Relaxed surfaces of GaBeAsTe (I212121)

Miller indices refer to the conventional cell with roughly a = 5.6 Å, b = 5.7 Å, c = 11.4 Å. A slab's termination, or an adsorbate's site, needn't be the most stable one. Unless it was free, the lattice is the bulk crystal's, which may come from another functional.

A (102) slab (12 As, 12 Be, 12 Ga and 12 Te atoms), relaxed in r2SCAN:
48
Lattice="5.6445 0 0 0 16.0335 0 0 0 24.5888" pbc="T T F"
Te 2.703 5.119 7.088
As 2.816 9.142 7.065
Te 2.901 13.104 7.054
As 2.69 0.798 7.196
Ga 3.763 2.793 7.705
Be 3.823 11.001 7.706
Ga 4.081 7.267 7.833
Be 4.012 15.159 7.788
Be 1.486 0.938 9.105
Ga 1.491 8.944 9.101
As 0.081 15.213 9.169
Te 0.215 3.078 9.273
Be 1.53 5.176 9.316
Te 5.598 11.108 9.304
Ga 1.546 13.272 9.33
As 0.141 6.949 9.474
As 2.918 5.209 11.136
Ga 4.311 14.953 11.142
Be 4.312 7.005 11.229
Te 2.757 1.096 11.269
Te 3.023 9.113 11.297
Be 4.308 11.218 11.433
As 2.887 12.99 11.374
Ga 4.328 3.241 11.477
Ga 1.505 4.98 13.112
As 0.065 11.265 13.215
Be 1.486 13.036 13.156
Te 5.579 7.125 13.32
Te 0.2 15.141 13.292
Be 1.489 1.216 13.36
Ga 1.489 9.301 13.446
As 0.096 3.011 13.453
As 2.963 1.272 15.114
Be 4.352 3.045 15.273
Te 3.037 5.142 15.316
Ga 4.369 10.983 15.259
Te 2.775 13.146 15.285
As 2.903 9.042 15.42
Be 4.309 7.283 15.484
Ga 4.313 15.31 15.488
Ga 1.259 0.954 16.756
Be 1.189 9.095 16.801
Ga 0.941 5.428 16.884
Be 1 13.254 16.883
As 5.513 7.423 17.393
Te 5.525 3.102 17.501
Te 0.079 11.15 17.534
As 5.638 15.112 17.524

A (012) slab (12 As, 12 Be, 12 Ga and 12 Te atoms), relaxed in r2SCAN:
48
Lattice="5.6325 0 0 0 16.0504 0 0 0 24.6" pbc="T T F"
Te 4.223 9.829 7.002
Te 4.149 2.047 7.127
As 4.368 6.032 7.106
As 4.003 14.123 7.146
Be 5.222 4.133 7.718
Ga 5.167 12.141 7.694
Be 5.454 7.802 7.778
Ga 5.44 15.942 7.816
Ga 2.923 6.128 8.998
Te 1.473 3.877 9.193
Be 2.876 14.135 9.152
Be 2.925 1.884 9.301
As 1.344 7.959 9.341
As 1.681 16.035 9.313
Ga 2.944 9.772 9.385
Te 1.521 12.065 9.388
Ga 0.073 0.121 11.171
Be 0.083 8.045 11.231
Te 4.298 13.894 11.192
As 4.122 1.968 11.261
As 4.493 9.965 11.274
Te 4.272 6.04 11.358
Be 0.085 11.862 11.434
Ga 0.081 3.823 11.474
Ga 2.897 10.072 13.126
Be 2.901 2.034 13.166
Te 1.456 7.855 13.242
As 1.677 3.93 13.326
As 1.305 11.927 13.339
Te 1.482 0.001 13.408
Be 2.899 5.85 13.369
Ga 2.889 13.775 13.429
Te 4.337 1.83 15.212
Ga 0.128 4.124 15.215
As 4.16 5.937 15.259
Be 0.109 12.011 15.299
As 4.498 13.911 15.287
Te 4.289 10.018 15.407
Be 0.06 15.811 15.448
Ga 0.107 7.767 15.602
Be 2.638 6.093 16.822
Ga 2.623 14.004 16.784
Ga 2.351 1.755 16.906
Be 2.406 9.762 16.882
As 1.551 7.864 17.494
Te 1.333 11.848 17.473
As 1.186 15.822 17.454
Te 1.406 4.066 17.598

A (110) slab (6 As, 6 Be, 6 Ga and 6 Te atoms), relaxed in r2SCAN with the first 8 atoms held:
24
Lattice="6.9599 0 0 -2.3919 6.536 0 0 0 24.4443" pbc="T T F"
As 3.976 0.71 11.117
Ga 6.178 1.755 11.242
Be 1.565 4.978 11.242
As -0.557 4.182 11.367
Te 2.902 4.152 13.143
Ga 3.056 1.499 13.235
Be -1.683 4.812 13.235
Te 0.512 0.733 13.327
As -0.811 4.068 7.07
As 3.957 1.085 7.224
Ga 1.188 5.319 7.567
Be 5.936 1.926 7.664
Te 0.617 0.897 9.153
Be 3.014 1.561 9.206
Ga -1.643 4.766 9.222
Te 2.79 4.01 9.341
As -0.633 3.91 15.068
Be 6.272 1.648 15.297
Ga 1.539 5.017 15.254
As 4.134 0.904 15.372
Be 2.656 1.765 16.693
Ga 4.998 5.003 16.67
Te 0.538 0.927 17.414
Te 2.743 4.028 17.507

A (103) slab (16 As, 16 Be, 16 Ga and 16 Te atoms), relaxed in r2SCAN with the first 22 atoms held:
64
Lattice="10.5778 0 0 3.012 10.8798 0 0 0 26.8676" pbc="T T F"
Be 5.609 2.84 11.346
Be 7.115 8.28 11.346
Te 7.922 3.529 11.858
Te 9.428 8.969 11.858
Be 9.551 1.748 12.37
Be 11.057 7.188 12.37
As 1.026 2.644 12.744
As 2.532 8.084 12.744
Ga 2.565 0.754 12.858
Ga 4.071 6.194 12.858
Te 4.989 1.682 13.434
Te 6.495 7.122 13.434
Ga 8.096 5.08 14.01
Ga 9.602 10.52 14.01
As 8.883 0.469 14.123
As 10.389 5.909 14.123
Be 11.688 4.085 14.498
Be 13.194 9.525 14.498
Te 3.423 4.774 15.01
Te 4.929 10.214 15.01
Be 5.052 2.994 15.522
Be 6.558 8.434 15.522
Te 6.438 10.126 6.922
As 8.858 3.567 7.689
As 10.329 8.921 7.721
Ga 7.974 8.459 7.985
Ga 6.966 2.437 8.367
Te 1.948 2.433 8.476
Te 3.418 7.823 8.498
Be 10.197 2.085 8.7
Be 11.649 7.501 8.738
Be 3.285 0.397 9.016
Be 4.856 6.236 9.553
As 6.993 6.856 9.56
As 5.406 1.312 9.657
Ga 8.544 5.003 9.712
Ga 10.092 10.33 9.663
Te 9.519 0.41 10.282
Te 10.996 5.833 10.301
Ga 2.02 3.716 10.77
Ga 3.58 9.179 10.788
As 5.826 10.114 10.948
As 4.287 4.635 10.969
As 7.108 3.857 15.897
As 8.609 9.343 15.921
Ga 8.564 1.895 16.102
Ga 10.07 7.392 16.073
Te 11.039 2.887 16.554
Te 12.537 8.364 16.597
Ga 2.064 0.832 17.204
As 4.448 1.578 17.212
Ga 3.633 6.369 17.155
Be 7.438 5.519 17.315
As 5.924 7.15 17.311
Be 8.812 10.583 17.852
Be 11.308 4.655 18.117
Be 12.842 10.148 18.18
Te 7.984 0.754 18.388
Te 9.489 6.152 18.374
Ga 3.671 3.344 18.494
Ga 5.921 9.028 18.887
As 2.609 5.278 19.163
As 4.154 10.65 19.161
Te 8.101 9.657 19.944
